Relaxed structures from a DFT study of Ni vacancy in Ni2Si (Pnma)

They can include metastable forms and reference structures, such as a clean host or a free molecule. Learned potentials proposed many of the starting structures, and made any amorphous part.

A periodic cell (Ni95Si48), relaxed in r2SCAN:
143
Lattice="9.8632 0 7.0088 9.8632 0 -7.0088 0 11.0927 -7.0088" pbc="T T T"
Ni 10.07 10.172 -12.588
Ni 9.026 8.325 -10.93
Ni 10.715 6.476 -10.098
Ni 5.769 10.17 -10.093
Ni 10.696 10.173 -10.104
Si 13.382 10.249 -9.791
Si 8.446 6.475 -9.71
Si 8.427 10.17 -9.695
Ni 7.184 8.316 -9.072
Ni 12.132 8.354 -9.078
Ni 9.658 4.613 -8.45
Ni 4.719 8.312 -8.451
Ni 14.594 8.305 -8.462
Ni 9.654 8.338 -8.447
Si 10.922 2.769 -7.81
Si 5.977 6.471 -7.814
Si 10.891 6.481 -7.816
Si 5.937 10.17 -7.801
Si 10.922 10.177 -7.818
Si 15.806 10.175 -7.817
Ni 13.211 10.183 -7.463
Ni 8.218 2.769 -7.428
Ni 8.249 6.476 -7.426
Ni 13.164 6.477 -7.434
Ni 3.332 10.178 -7.407
Ni 8.205 10.173 -7.413
Ni 18.082 10.171 -7.428
Ni 6.557 4.619 -6.594
Ni 11.479 4.63 -6.597
Ni 6.553 8.32 -6.59
Ni 11.5 8.329 -6.598
Ni 16.421 8.322 -6.594
Si 8.81 0.924 -6.196
Si 8.831 4.622 -6.208
Si 13.75 4.628 -6.206
Si 3.887 8.313 -6.206
Si 8.819 8.331 -6.2
Si 13.769 8.326 -6.217
Ni 10.07 2.769 -5.579
Ni 5.142 6.469 -5.572
Ni 10.073 6.482 -5.566
Ni 15.005 6.471 -5.572
Ni 10.07 10.175 -5.577
Ni 15.01 10.171 -5.566
Ni 5.126 10.164 -5.529
Ni 2.678 6.472 -4.955
Ni 12.541 6.469 -4.955
Ni 12.546 10.163 -4.967
Ni 7.609 2.771 -4.941
Ni 12.534 2.763 -4.95
Ni 7.611 6.466 -4.945
Ni 17.474 6.475 -4.945
Ni 2.671 10.178 -4.95
Ni 7.59 10.212 -4.918
Ni 17.472 10.17 -4.941
Si 6.364 0.924 -4.306
Si 11.281 0.924 -4.308
Si 6.36 4.621 -4.309
Si 11.297 4.62 -4.312
Si 16.237 4.626 -4.308
Si 1.434 8.321 -4.312
Si 6.374 8.315 -4.308
Si 11.296 8.321 -4.313
Si 16.223 8.32 -4.309
Ni 9.013 0.924 -3.91
Ni 4.087 4.62 -3.924
Ni 9.026 4.616 -3.921
Ni 13.949 4.606 -3.924
Ni 4.086 8.335 -3.924
Ni 9.021 8.326 -3.922
Ni 13.95 8.321 -3.924
Ni 5.769 2.771 -3.084
Ni 10.697 2.768 -3.095
Ni 15.643 2.803 -3.075
Ni 5.763 6.471 -3.09
Ni 10.715 6.465 -3.09
Ni 15.626 6.47 -3.09
Ni 5.781 10.137 -3.075
Ni 10.715 10.167 -3.088
Si 13.382 2.692 -2.783
Si 3.494 2.772 -2.697
Si 8.427 2.771 -2.687
Si 18.303 2.768 -2.697
Si 3.489 6.481 -2.709
Si 8.447 6.466 -2.701
Si 13.352 6.46 -2.709
Si 8.44 10.173 -2.697
Si 13.358 10.169 -2.697
Ni 12.099 0.924 -2.078
Ni 17.042 0.924 -2.095
Ni 2.259 4.623 -2.061
Ni 7.184 4.625 -2.063
Ni 12.132 4.587 -2.069
Ni 17.064 4.641 -2.053
Ni 7.201 8.3 -2.053
Ni 12.122 8.318 -2.061
Ni 2.255 0.924 -2.048
Ni 7.174 0.924 -2.038
Ni 14.561 0.924 -1.601
Ni 14.594 4.636 -1.453
Ni 4.708 0.924 -1.445
Ni 9.644 0.924 -1.413
Ni 4.719 4.629 -1.442
Ni 9.655 4.603 -1.438
Ni 9.658 8.328 -1.442
Si 5.937 2.771 -0.792
Si 10.922 2.764 -0.809
Si 15.806 2.766 -0.808
Si 5.977 6.47 -0.805
Si 10.891 6.459 -0.807
Si 10.922 10.172 -0.801
Ni 13.211 2.757 -0.454
Ni 3.333 2.763 -0.398
Ni 8.205 2.768 -0.404
Ni 8.249 6.465 -0.417
Ni 13.164 6.464 -0.425
Ni 1.665 0.924 0.439
Ni 11.518 0.924 0.42
Ni 16.401 0.924 0.401
Ni 6.553 4.621 0.419
Ni 11.5 4.611 0.411
Ni 11.479 8.31 0.412
Ni 6.5 0.924 0.456
Si 8.783 0.924 0.827
Si 13.795 0.924 0.776
Si 8.819 4.61 0.809
Si 13.769 4.615 0.791
Si 8.831 8.319 0.8
Si 3.92 0.924 0.907
Ni 10.07 2.766 1.432
Ni 15.011 2.77 1.443
Ni 10.073 6.459 1.442
Ni 5.126 2.777 1.48
Ni 12.546 2.778 2.042
Ni 7.59 2.729 2.091
Si 6.155 0.924 2.736
Si 11.322 0.924 2.702
Si 11.296 4.62 2.696
Ni 9.069 0.924 3.095
Ni 13.944 0.924 3.08
Ni 9.021 4.615 3.087
Ni 10.715 2.774 3.92
Ni 9.655 0.924 5.591

A periodic cell (Ni95Si48), relaxed in r2SCAN:
143
Lattice="9.8632 0 7.0088 9.8632 0 -7.0088 0 11.0927 -7.0088" pbc="T T T"
Ni 10.076 10.166 -12.578
Ni 9.033 8.324 -10.934
Ni 10.705 6.471 -10.098
Ni 5.763 10.166 -10.094
Ni 10.711 10.174 -10.092
Si 8.437 6.476 -9.713
Si 8.441 10.171 -9.706
Si 13.398 10.174 -9.697
Ni 7.187 8.321 -9.079
Ni 12.124 8.325 -9.07
Ni 4.718 8.318 -8.453
Ni 9.657 8.325 -8.451
Ni 14.586 8.337 -8.456
Ni 9.647 4.609 -8.446
Si 10.902 2.768 -7.816
Si 5.963 6.462 -7.818
Si 10.892 6.465 -7.814
Si 5.962 10.169 -7.81
Si 10.932 10.173 -7.816
Si 15.756 10.237 -7.821
Ni 8.202 2.764 -7.428
Ni 8.238 6.468 -7.431
Ni 13.168 6.474 -7.431
Ni 3.312 10.17 -7.42
Ni 8.232 10.168 -7.43
Ni 13.208 10.188 -7.424
Ni 18.066 10.177 -7.428
Ni 6.545 4.599 -6.609
Ni 11.495 4.617 -6.592
Ni 6.555 8.315 -6.599
Ni 11.481 8.312 -6.592
Ni 16.409 8.342 -6.609
Si 8.836 0.924 -6.208
Si 8.811 4.611 -6.208
Si 13.766 4.625 -6.207
Si 3.902 8.316 -6.207
Si 8.833 8.317 -6.208
Si 13.754 8.323 -6.208
Ni 10.076 2.775 -5.569
Ni 5.145 6.46 -5.576
Ni 10.07 6.458 -5.569
Ni 15.008 6.481 -5.576
Ni 5.145 10.164 -5.553
Ni 10.077 10.178 -5.583
Ni 15.003 10.176 -5.573
Ni 2.675 6.468 -4.951
Ni 7.61 6.46 -4.952
Ni 12.538 6.473 -4.951
Ni 17.473 6.48 -4.952
Ni 7.613 10.16 -4.959
Ni 7.61 2.766 -4.936
Ni 12.551 2.763 -4.937
Ni 2.688 10.178 -4.937
Ni 12.532 10.159 -4.947
Ni 17.473 10.175 -4.936
Si 6.346 0.924 -4.291
Si 11.304 0.924 -4.299
Si 6.359 4.615 -4.321
Si 11.307 4.617 -4.305
Si 16.232 4.636 -4.318
Si 1.444 8.324 -4.305
Si 6.369 8.304 -4.318
Si 11.284 8.321 -4.311
Si 16.222 8.325 -4.321
Ni 9.033 0.924 -3.921
Ni 13.995 0.924 -3.888
Ni 4.09 4.62 -3.925
Ni 9.033 4.617 -3.926
Ni 13.957 4.624 -3.925
Ni 4.093 8.316 -3.924
Ni 9.015 8.32 -3.92
Ni 13.953 8.321 -3.925
Ni 5.763 2.775 -3.086
Ni 10.711 2.767 -3.083
Ni 15.66 2.788 -3.089
Ni 5.767 6.464 -3.092
Ni 10.705 6.47 -3.09
Ni 15.63 6.477 -3.092
Ni 5.797 10.152 -3.089
Ni 10.681 10.172 -3.089
Si 3.492 2.773 -2.699
Si 8.442 2.77 -2.698
Si 13.398 2.767 -2.689
Si 18.265 2.768 -2.698
Si 3.497 6.471 -2.703
Si 8.437 6.464 -2.705
Si 13.361 6.47 -2.703
Si 8.401 10.173 -2.698
Si 13.355 10.168 -2.699
Ni 2.244 0.924 -2.06
Ni 7.186 0.924 -2.058
Ni 12.161 0.924 -2.06
Ni 2.249 4.62 -2.066
Ni 7.188 4.62 -2.07
Ni 12.124 4.616 -2.061
Ni 17.05 4.64 -2.066
Ni 7.187 8.301 -2.066
Ni 12.112 8.321 -2.067
Ni 16.989 0.924 -2.006
Ni 4.717 0.924 -1.443
Ni 9.663 0.924 -1.434
Ni 4.719 4.623 -1.444
Ni 9.657 4.616 -1.442
Ni 14.586 4.604 -1.448
Ni 9.647 8.332 -1.437
Si 15.755 2.704 -0.812
Si 5.962 2.772 -0.801
Si 10.932 2.767 -0.807
Si 5.963 6.478 -0.809
Si 10.892 6.476 -0.806
Si 10.902 10.173 -0.807
Ni 3.312 2.77 -0.412
Ni 8.232 2.773 -0.421
Ni 13.208 2.753 -0.415
Ni 8.238 6.472 -0.422
Ni 13.168 6.466 -0.422
Ni 1.634 0.924 0.425
Ni 6.546 0.924 0.428
Ni 11.534 0.924 0.412
Ni 16.421 0.924 0.446
Ni 6.555 4.625 0.41
Ni 11.481 4.629 0.417
Ni 11.495 8.323 0.417
Si 3.909 0.924 0.817
Si 8.82 0.924 0.803
Si 13.8 0.924 0.797
Si 8.833 4.624 0.801
Si 13.754 4.618 0.8
Si 8.811 8.33 0.8
Ni 10.077 2.763 1.426
Ni 15.003 2.764 1.435
Ni 10.07 6.483 1.44
Ni 5.145 2.777 1.456
Ni 7.613 2.78 2.05
Ni 12.532 2.782 2.062
Si 6.392 0.924 2.727
Si 11.287 0.924 2.694
Si 11.284 4.62 2.698
Ni 9.001 0.924 3.096
Ni 13.931 0.924 3.093
Ni 9.016 4.62 3.088
Ni 10.682 2.769 3.92
Ni 9.641 0.924 5.573
